Relaxed point defects in Al5Ni5Si3Ir2 (R3m)

Each is one defect in a periodic cell, named by the atoms that it adds and removes. Nearby atoms may have rearranged, and its site needn't be the most stable one. Unless it was free, the lattice is the bulk crystal's, which may come from another functional.

One interstitial He atom (Al20HeIr8Ni20Si12), relaxed in r2SCAN with the lattice free:
61
Lattice="-4.0522 -7.0186 0 0 14.0373 0 0 -18.7164 -13.2862" pbc="T T T"
He -2.024 -8.19 -13.268
Al -2.024 -17.548 -12.515
Al -4.028 -14.026 -12.521
Al -0.021 -14.026 -12.521
Al -2.024 -10.556 -12.521
Ir -4.047 -16.381 -11.513
Ir -2.024 -12.869 -11.513
Ir -2.024 -5.846 -11.513
Ir -0.002 -2.343 -11.513
Al -4.048 -18.717 -10.761
Al -2.024 -15.211 -10.761
Al -0.001 -4.679 -10.761
Al -2.024 -8.19 -10.717
Ni -4.043 -14.034 -9.885
Ni -2.024 -10.539 -9.885
Ni -2.024 -3.511 -9.882
Ni -0.006 0.003 -9.885
Si -2.024 -12.869 -9.025
Si -4.048 -9.358 -9.028
Si 0 -9.358 -9.028
Si -2.024 -5.853 -9.028
Ni -4.049 -11.7 -8.245
Ni -2.024 -8.19 -8.216
Ni -4.052 -4.681 -8.245
Ni -2.024 -1.17 -8.245
Al -4.049 -14.038 -7.478
Al -2.024 -10.532 -7.478
Al -2.024 -3.511 -7.488
Al 0 -0.001 -7.478
Ni -4.049 -16.379 -6.661
Ni -2.024 -12.869 -6.656
Ni -2.024 -5.849 -6.661
Ni 0 -2.342 -6.661
Si -4.05 -11.7 -5.802
Si -2.024 -8.19 -5.8
Si -4.051 -4.681 -5.802
Si -2.024 -1.171 -5.802
Ni -4.05 -14.039 -5.104
Ni -2.024 -10.53 -5.104
Ni -4.051 -7.02 -5.104
Ni -2.024 -3.511 -5.128
Al -2.024 -5.846 -4.243
Al -4.046 -2.343 -4.243
Al -0.002 -2.343 -4.243
Al -2.024 1.168 -4.241
Ni -4.045 -11.702 -3.366
Ni -2.024 -8.19 -3.388
Ni -2.024 -1.165 -3.366
Ni -0.003 2.335 -3.366
Al -2.024 -3.511 -2.556
Al -4.046 -7.023 -2.518
Al -2.024 3.513 -2.518
Al -0.002 7.015 -2.518
Ir -4.045 -9.356 -1.709
Ir -2.024 -5.857 -1.709
Ir -2.024 1.168 -1.705
Ir -0.004 4.681 -1.709
Si -2.024 -1.136 -0.726
Si -4.02 2.32 -0.726
Si -0.029 2.32 -0.726
Si -2.024 5.847 -0.726
